Relaxed structures from a DFT study of PH3 adsorbed on GaN(0001), with OH on three in four of the top Ga atoms and H2O on the rest

They can include metastable forms and reference structures, such as a clean host or a free molecule. Learned potentials proposed many of the starting structures, and made any amorphous part.

A slab (Ga48H27N48O12P), relaxed in r2SCAN+rVV10 with the first 57 atoms held:
136
Lattice="11.0056 0 0 -5.5028 9.5311 0 0 0 29" pbc="T T F"
H 1.828 0.011 5
H -0.904 1.588 5.001
H 1.827 3.166 5.001
H 7.331 3.188 5
H 4.599 4.765 5.001
H 7.33 6.343 5
H 1.828 6.365 5.001
H -0.904 7.942 5.001
H 1.827 9.52 5.001
N 7.339 0.003 6.021
N 4.586 1.588 5.954
N 10.085 1.588 6.021
N 1.836 3.18 6.021
N 7.339 3.174 6.02
N -0.917 4.766 5.954
N 4.582 4.765 6.021
N -3.667 6.357 6.02
N 1.836 6.351 6.021
N -0.921 7.942 6.021
N 4.586 7.942 5.954
N -3.667 9.528 6.02
Ga 3.708 0.068 6.604
Ga 0.917 1.588 6.64
Ga 6.341 1.589 6.604
Ga 3.708 3.109 6.604
Ga -1.795 3.245 6.604
Ga 0.839 4.766 6.604
Ga 6.42 4.765 6.64
Ga -1.795 6.286 6.604
Ga 3.708 6.422 6.604
Ga 0.917 7.942 6.64
Ga 6.342 7.943 6.604
Ga 3.708 9.463 6.603
N 3.668 0 8.56
N 9.171 0 8.56
N 0.917 1.589 8.56
N 6.42 1.589 8.56
N -1.834 3.177 8.56
N 3.668 3.177 8.56
N 0.917 4.766 8.56
N 6.42 4.766 8.56
N -1.834 6.354 8.56
N 3.668 6.354 8.56
N -4.586 7.943 8.56
N 0.917 7.943 8.56
Ga 1.834 0 9.198
Ga 7.337 0 9.198
Ga -0.917 1.589 9.198
Ga 4.586 1.589 9.198
Ga 1.834 3.177 9.198
Ga 7.337 3.177 9.198
Ga -0.917 4.766 9.198
Ga 4.586 4.766 9.198
Ga -3.668 6.354 9.198
Ga 1.834 6.354 9.198
Ga -0.917 7.943 9.198
Ga 4.586 7.943 9.198
N -0.912 1.6 11.131
N 1.836 3.173 11.143
N 7.336 3.163 11.145
N -0.916 4.775 11.14
N 4.586 4.769 11.143
N 7.338 6.34 11.133
N 1.829 6.357 11.141
N -0.912 7.941 11.144
N 4.584 7.955 11.135
N -3.666 9.525 11.129
N 7.325 0 11.152
N 4.591 1.591 11.156
Ga 9.167 0.022 11.772
Ga 0.92 1.575 11.777
Ga 6.419 1.586 11.833
Ga -1.83 3.19 11.789
Ga 3.67 3.178 11.787
Ga 0.913 4.765 11.786
Ga 6.427 4.752 11.784
Ga -1.838 6.357 11.802
Ga 3.664 6.368 11.764
Ga -4.58 7.932 11.765
Ga 0.914 7.939 11.816
Ga -1.835 9.527 11.788
N 9.177 0.041 13.707
N 0.934 1.565 13.707
N -1.823 3.201 13.719
N 6.42 4.733 13.719
N 0.921 4.756 13.732
N -1.855 6.359 13.745
N 3.676 6.388 13.709
N 6.421 7.92 13.697
N -1.843 9.525 13.719
N 6.413 1.578 13.815
N 3.668 3.198 13.756
N 0.918 7.923 13.769
Ga 1.821 3.164 14.306
Ga 4.597 4.791 14.282
Ga 4.597 7.982 14.265
Ga -0.898 1.623 14.359
Ga 4.554 1.577 14.397
Ga 7.367 3.172 14.414
Ga -0.916 4.781 14.4
Ga 1.848 6.336 14.386
Ga 7.316 6.34 14.381
Ga -0.935 7.944 14.395
Ga -3.669 9.506 14.37
Ga 1.856 9.508 14.409
O 4.154 1.597 16.202
O -0.623 1.8 16.169
O 1.832 2.861 16.226
O 7.738 3.388 16.204
O -0.684 5.073 16.197
O 4.575 5.068 16.201
O 2.185 6.084 16.186
O 6.967 6.24 16.198
O -1.004 8.177 16.215
O 4.656 8.23 16.187
O -3.973 9.358 16.191
O 2.243 9.37 16.205
H 2.626 2.264 16.411
H 0.966 2.394 16.438
H 3.688 5.525 16.405
H 5.375 5.648 16.402
H 3.829 8.747 16.425
H 5.513 8.745 16.382
H 4.203 0.684 16.532
H 7.39 5.42 16.508
H 9.588 2.176 16.574
H 1.441 5.623 16.601
H -0.947 7.312 16.646
H -3.359 8.708 16.563
H -1.318 4.555 16.706
H 1.548 8.906 16.687
H 7.09 3.028 16.835
P 5.617 2.538 18.713
H 4.335 3.131 18.696
H 5.14 1.221 18.915
H 5.838 2.78 20.095

A slab (Ga48H27N48O12P), relaxed in r2SCAN+rVV10 with the first 57 atoms held:
136
Lattice="11.0056 0 0 -5.5028 9.5311 0 0 0 29" pbc="T T F"
H 1.828 0.011 5
H -0.904 1.588 5.001
H 1.827 3.166 5.001
H 7.331 3.188 5
H 4.599 4.765 5.001
H 7.33 6.343 5
H 1.828 6.365 5.001
H -0.904 7.942 5.001
H 1.827 9.52 5.001
N 7.339 0.003 6.021
N 4.586 1.588 5.954
N 10.085 1.588 6.021
N 1.836 3.18 6.021
N 7.339 3.174 6.02
N -0.917 4.766 5.954
N 4.582 4.765 6.021
N -3.667 6.357 6.02
N 1.836 6.351 6.021
N -0.921 7.942 6.021
N 4.586 7.942 5.954
N -3.667 9.528 6.02
Ga 3.708 0.068 6.604
Ga 0.917 1.588 6.64
Ga 6.341 1.589 6.604
Ga 3.708 3.109 6.604
Ga -1.795 3.245 6.604
Ga 0.839 4.766 6.604
Ga 6.42 4.765 6.64
Ga -1.795 6.286 6.604
Ga 3.708 6.422 6.604
Ga 0.917 7.942 6.64
Ga 6.342 7.943 6.604
Ga 3.708 9.463 6.603
N 3.668 0 8.56
N 9.171 0 8.56
N 0.917 1.589 8.56
N 6.42 1.589 8.56
N -1.834 3.177 8.56
N 3.668 3.177 8.56
N 0.917 4.766 8.56
N 6.42 4.766 8.56
N -1.834 6.354 8.56
N 3.668 6.354 8.56
N -4.586 7.943 8.56
N 0.917 7.943 8.56
Ga 1.834 0 9.198
Ga 7.337 0 9.198
Ga -0.917 1.589 9.198
Ga 4.586 1.589 9.198
Ga 1.834 3.177 9.198
Ga 7.337 3.177 9.198
Ga -0.917 4.766 9.198
Ga 4.586 4.766 9.198
Ga -3.668 6.354 9.198
Ga 1.834 6.354 9.198
Ga -0.917 7.943 9.198
Ga 4.586 7.943 9.198
N -0.912 1.6 11.131
N 1.836 3.173 11.143
N 7.336 3.163 11.145
N -0.916 4.775 11.14
N 4.586 4.769 11.143
N 7.338 6.34 11.133
N 1.829 6.357 11.141
N -0.912 7.941 11.144
N 4.584 7.955 11.135
N -3.666 9.525 11.129
N 7.325 0 11.153
N 4.591 1.591 11.156
Ga 9.167 0.022 11.772
Ga 0.92 1.575 11.777
Ga 6.419 1.586 11.833
Ga -1.83 3.19 11.789
Ga 3.67 3.178 11.787
Ga 0.913 4.765 11.786
Ga 6.427 4.752 11.784
Ga -1.838 6.357 11.802
Ga 3.664 6.368 11.765
Ga -4.58 7.932 11.766
Ga 0.914 7.939 11.816
Ga -1.835 9.527 11.789
N 9.177 0.041 13.707
N 0.933 1.565 13.707
N -1.824 3.201 13.719
N 6.419 4.734 13.718
N 0.921 4.756 13.731
N -1.856 6.359 13.744
N 3.675 6.388 13.71
N 6.421 7.92 13.697
N -1.844 9.525 13.72
N 6.413 1.578 13.817
N 3.668 3.198 13.756
N 0.918 7.923 13.769
Ga 1.82 3.164 14.305
Ga 4.597 4.792 14.284
Ga 4.596 7.982 14.266
Ga -0.898 1.624 14.359
Ga 4.554 1.577 14.398
Ga 7.367 3.173 14.413
Ga -0.916 4.781 14.399
Ga 1.848 6.336 14.388
Ga 7.316 6.34 14.38
Ga -0.935 7.943 14.395
Ga -3.67 9.506 14.37
Ga 1.856 9.508 14.409
O 4.148 1.595 16.202
O -0.624 1.796 16.17
O 1.835 2.862 16.224
O 7.734 3.397 16.203
O -0.68 5.072 16.197
O 4.579 5.066 16.204
O 2.18 6.089 16.188
O 6.97 6.235 16.198
O -1.006 8.172 16.215
O 4.655 8.229 16.187
O -3.971 9.355 16.19
O 2.241 9.365 16.206
H 2.635 2.271 16.408
H 0.975 2.389 16.438
H 3.695 5.522 16.411
H 5.379 5.646 16.403
H 3.829 8.748 16.424
H 5.512 8.744 16.382
H 4.181 0.68 16.528
H 7.381 5.405 16.499
H 9.591 2.182 16.573
H 1.434 5.626 16.599
H -0.95 7.304 16.641
H -3.361 8.7 16.56
H -1.323 4.562 16.705
H 1.555 8.877 16.679
H 7.111 2.998 16.835
H 5.457 0.822 18.664
P 5.813 2.191 18.692
H 4.495 2.657 18.903
H 6.156 2.183 20.07

A slab (Ga48H27N48O12P), relaxed in r2SCAN+rVV10 with the first 57 atoms held:
136
Lattice="11.0056 0 0 -5.5028 9.5311 0 0 0 29" pbc="T T F"
H 1.828 0.011 5
H -0.904 1.588 5.001
H 1.827 3.166 5.001
H 7.331 3.188 5
H 4.599 4.765 5.001
H 7.33 6.343 5
H 1.828 6.365 5.001
H -0.904 7.942 5.001
H 1.827 9.52 5.001
N 7.339 0.003 6.021
N 4.586 1.588 5.954
N 10.085 1.588 6.021
N 1.836 3.18 6.021
N 7.339 3.174 6.02
N -0.917 4.766 5.954
N 4.582 4.765 6.021
N -3.667 6.357 6.02
N 1.836 6.351 6.021
N -0.921 7.942 6.021
N 4.586 7.942 5.954
N -3.667 9.528 6.02
Ga 3.708 0.068 6.604
Ga 0.917 1.588 6.64
Ga 6.341 1.589 6.604
Ga 3.708 3.109 6.604
Ga -1.795 3.245 6.604
Ga 0.839 4.766 6.604
Ga 6.42 4.765 6.64
Ga -1.795 6.286 6.604
Ga 3.708 6.422 6.604
Ga 0.917 7.942 6.64
Ga 6.342 7.943 6.604
Ga 3.708 9.463 6.603
N 3.668 0 8.56
N 9.171 0 8.56
N 0.917 1.589 8.56
N 6.42 1.589 8.56
N -1.834 3.177 8.56
N 3.668 3.177 8.56
N 0.917 4.766 8.56
N 6.42 4.766 8.56
N -1.834 6.354 8.56
N 3.668 6.354 8.56
N -4.586 7.943 8.56
N 0.917 7.943 8.56
Ga 1.834 0 9.198
Ga 7.337 0 9.198
Ga -0.917 1.589 9.198
Ga 4.586 1.589 9.198
Ga 1.834 3.177 9.198
Ga 7.337 3.177 9.198
Ga -0.917 4.766 9.198
Ga 4.586 4.766 9.198
Ga -3.668 6.354 9.198
Ga 1.834 6.354 9.198
Ga -0.917 7.943 9.198
Ga 4.586 7.943 9.198
N -0.913 1.602 11.132
N 1.836 3.174 11.144
N 7.336 3.163 11.143
N -0.915 4.771 11.14
N 4.585 4.77 11.142
N 7.338 6.341 11.13
N 1.826 6.359 11.146
N -0.911 7.942 11.147
N 4.586 7.953 11.135
N -3.667 9.526 11.13
N 4.59 1.592 11.153
N 1.824 9.526 11.151
Ga 9.169 0.02 11.77
Ga 0.918 1.577 11.779
Ga 6.419 1.582 11.824
Ga -1.833 3.189 11.793
Ga 3.671 3.178 11.785
Ga 0.913 4.765 11.79
Ga 6.427 4.753 11.78
Ga -1.838 6.355 11.796
Ga 3.664 6.369 11.766
Ga -4.578 7.931 11.766
Ga 0.914 7.941 11.827
Ga -1.835 9.529 11.788
N 3.658 0.002 13.72
N 9.183 0.037 13.7
N 0.93 1.569 13.711
N -1.833 3.199 13.729
N 6.419 4.736 13.71
N 0.92 4.755 13.739
N -1.853 6.352 13.733
N 3.674 6.388 13.711
N 6.428 7.918 13.698
N 6.413 1.57 13.797
N 3.671 3.197 13.754
N 0.914 7.929 13.791
Ga 1.826 3.163 14.304
Ga 4.598 4.793 14.283
Ga 4.603 7.98 14.265
Ga -0.903 1.62 14.364
Ga 4.563 1.578 14.39
Ga 7.352 3.167 14.401
Ga -0.922 4.779 14.4
Ga 1.848 6.337 14.398
Ga 7.322 6.336 14.381
Ga -0.95 7.943 14.391
Ga -3.671 9.509 14.37
Ga 1.865 9.514 14.415
O 4.244 1.644 16.213
O -0.612 1.831 16.166
O 1.903 2.855 16.226
O 7.572 3.31 16.221
O -0.758 5.098 16.204
O 4.608 5.064 16.199
O 2.198 6.091 16.191
O 6.969 6.215 16.197
O -1.179 8.079 16.205
O 4.684 8.236 16.183
O -3.939 9.366 16.194
O 2.359 9.472 16.187
H 2.738 2.302 16.404
H 3.737 5.525 16.423
H 5.427 5.634 16.386
H 5.552 8.732 16.377
H 3.866 8.782 16.405
H 1.083 2.35 16.474
H 7.403 5.405 16.515
H -3.283 8.738 16.538
H 4.267 0.747 16.581
H 9.556 1.985 16.623
H 1.443 5.662 16.619
H -1.153 7.179 16.567
H 6.873 2.864 16.713
H -1.137 4.378 16.72
H 1.703 9.179 16.839
H 0.114 7.056 18.648
P 0.439 8.426 18.789
H -0.89 8.829 19.06
H 0.798 8.31 20.158

A slab (Ga48H27N48O12P), relaxed in r2SCAN+rVV10 with the first 57 atoms held:
136
Lattice="11.0056 0 0 -5.5028 9.5311 0 0 0 29" pbc="T T F"
H 1.828 0.011 5
H -0.904 1.588 5.001
H 1.827 3.166 5.001
H 7.331 3.188 5
H 4.599 4.765 5.001
H 7.33 6.343 5
H 1.828 6.365 5.001
H -0.904 7.942 5.001
H 1.827 9.52 5.001
N 7.339 0.003 6.021
N 4.586 1.588 5.954
N 10.085 1.588 6.021
N 1.836 3.18 6.021
N 7.339 3.174 6.02
N -0.917 4.766 5.954
N 4.582 4.765 6.021
N -3.667 6.357 6.02
N 1.836 6.351 6.021
N -0.921 7.942 6.021
N 4.586 7.942 5.954
N -3.667 9.528 6.02
Ga 3.708 0.068 6.604
Ga 0.917 1.588 6.64
Ga 6.341 1.589 6.604
Ga 3.708 3.109 6.604
Ga -1.795 3.245 6.604
Ga 0.839 4.766 6.604
Ga 6.42 4.765 6.64
Ga -1.795 6.286 6.604
Ga 3.708 6.422 6.604
Ga 0.917 7.942 6.64
Ga 6.342 7.943 6.604
Ga 3.708 9.463 6.603
N 3.668 0 8.56
N 9.171 0 8.56
N 0.917 1.589 8.56
N 6.42 1.589 8.56
N -1.834 3.177 8.56
N 3.668 3.177 8.56
N 0.917 4.766 8.56
N 6.42 4.766 8.56
N -1.834 6.354 8.56
N 3.668 6.354 8.56
N -4.586 7.943 8.56
N 0.917 7.943 8.56
Ga 1.834 0 9.198
Ga 7.337 0 9.198
Ga -0.917 1.589 9.198
Ga 4.586 1.589 9.198
Ga 1.834 3.177 9.198
Ga 7.337 3.177 9.198
Ga -0.917 4.766 9.198
Ga 4.586 4.766 9.198
Ga -3.668 6.354 9.198
Ga 1.834 6.354 9.198
Ga -0.917 7.943 9.198
Ga 4.586 7.943 9.198
N 7.329 0 11.166
N -0.913 1.599 11.155
N 4.594 1.589 11.176
N 1.835 3.171 11.162
N 7.336 3.165 11.173
N -0.918 4.769 11.162
N 4.583 4.765 11.161
N 7.335 6.344 11.15
N 1.829 6.358 11.157
N -0.913 7.945 11.168
N 4.582 7.956 11.153
N -3.661 9.53 11.15
Ga 3.671 0.005 11.8
Ga 9.163 0.02 11.781
Ga 0.918 1.575 11.783
Ga 6.419 1.576 11.84
Ga -1.83 3.182 11.792
Ga 3.671 3.17 11.791
Ga 0.917 4.766 11.777
Ga 6.42 4.757 11.773
Ga -1.839 6.356 11.781
Ga 3.665 6.366 11.761
Ga -4.583 7.941 11.757
Ga 0.922 7.944 11.807
N 9.174 0.035 13.744
N 0.925 1.56 13.745
N 6.412 4.754 13.747
N 3.677 6.38 13.733
N 6.419 7.932 13.712
N 3.667 0.003 13.79
N -1.827 3.2 13.782
N 3.666 3.178 13.795
N 0.92 4.759 13.755
N -1.853 6.361 13.758
N 0.925 7.924 13.794
N 6.425 1.569 13.892
Ga 1.816 3.16 14.296
Ga 7.348 3.186 14.344
Ga 4.58 4.78 14.29
Ga 7.312 6.356 14.342
Ga -0.919 7.943 14.32
Ga 4.597 7.976 14.263
Ga -0.901 1.605 14.378
Ga -0.908 4.787 14.367
Ga 1.854 6.332 14.371
Ga -3.674 9.495 14.383
Ga 4.566 1.581 14.458
Ga 1.866 9.492 14.466
O -0.595 1.774 16.221
O -0.715 5.12 16.232
O 7.023 6.103 16.201
O 2.13 6.218 16.236
O 4.68 8.201 16.231
O -3.865 9.112 16.203
O 4.065 1.564 16.323
O 1.705 2.968 16.274
O 7.523 3.558 16.322
O 4.486 5.067 16.262
O -0.999 7.595 16.286
O 2.212 9.191 16.291
H 0.827 2.478 16.446
H 3.61 5.566 16.419
H -0.885 6.549 16.412
H 3.863 8.746 16.447
H 5.524 8.703 16.445
H 2.475 2.398 16.523
H 7.358 4.551 16.455
H 5.256 5.647 16.485
H 1.963 8.278 16.516
H 1.454 5.637 16.618
H 2.276 0.055 16.75
H 9.62 1.966 16.738
H -3.703 6.898 16.68
H 6.803 3.054 16.825
H -1.261 4.551 16.787
H -0.343 8.074 16.816
P 5.115 1.917 17.52
H 5.264 0.665 18.191
H 4.213 2.46 18.48
